Relaxed crystal structures

HfPt4Al (P4/mmm), relaxed in r2SCAN:
{"group": "P4/mmm", "cell": {"a": 3.991, "c": 11.647}, "sites": [["Al", "1a", 0, 0, 0], ["Al", "1c", 0.5, 0.5, 0], ["Pt", "4i", 0, 0.5, 0.1496], ["Hf", "2g", 0, 0, 0.3267], ["Pt", "2h", 0.5, 0.5, 0.3297], ["Pt", "2e", 0, 0.5, 0.5]]}

HfPt4Al (Amm2), relaxed in r2SCAN:
{"group": "Amm2", "cell": {"a": 3.876, "b": 4.01, "c": 12.092}, "sites": [["Pt", "2a", 0, 0, -0.0084], ["Pt", "2b", 0.5, 0, 0.5], ["Pt", "2b", 0.5, 0, 0.1645], ["Pt", "2b", 0.5, 0, 0.8248], ["Hf", "2a", 0, 0, 0.3349], ["Al", "2a", 0, 0, 0.6479]]}

HfPt4Al (I4/mmm), relaxed in r2SCAN:
{"group": "I4/mmm", "cell": {"a": 4.001, "c": 23.14}, "sites": [["Pt", "4c", 0, 0.5, 0], ["Hf", "4e", 0, 0, 0.0871], ["Pt", "4e", 0, 0, 0.4146], ["Pt", "8g", 0, 0.5, 0.1755], ["Al", "4e", 0, 0, 0.2524]]}

ZrPt4Al (I4/mmm), relaxed in r2SCAN:
{"group": "I4/mmm", "cell": {"a": 4.016, "c": 23.203}, "sites": [["Pt", "4c", 0, 0.5, 0], ["Zr", "4e", 0, 0, 0.0875], ["Pt", "4e", 0, 0, 0.4146], ["Pt", "8g", 0, 0.5, 0.1763], ["Al", "4e", 0, 0, 0.2523]]}

ScPt4Al (Pmn21), relaxed in r2SCAN:
{"group": "Pmn2_1", "cell": {"a": 4.025, "b": 5.542, "c": 8.336}, "sites": [["Sc", "2a", 0, 0.4083, 0.611], ["Al", "2a", 0, 0.9081, 0.9169], ["Pt", "2a", 0, 0.8438, 0.2459], ["Pt", "2a", 0, 0.3345, 0.2872], ["Pt", "2a", 0, 0.9006, 0.5888], ["Pt", "2a", 0, 0.3748, 0.9367]]}

Pt2Al (Pnma), no spin, relaxed in r2SCAN:
{"group": "Pnma", "cell": {"a": 5.415, "b": 4.073, "c": 7.93}, "sites": [["Pt", "4c", 0.0448, 0.25, 0.2091], ["Pt", "4c", 0.1599, 0.25, 0.5687], ["Al", "4c", 0.1898, 0.25, 0.8963]]}

YPt4Al (P4/mmm), no spin, relaxed in r2SCAN:
{"group": "P4/mmm", "cell": {"a": 4.125, "c": 11.454}, "sites": [["Al", "1a", 0, 0, 0], ["Al", "1c", 0.5, 0.5, 0], ["Pt", "4i", 0, 0.5, 0.1361], ["Y", "2g", 0, 0, 0.325], ["Pt", "2h", 0.5, 0.5, 0.3213], ["Pt", "2e", 0, 0.5, 0.5]]}
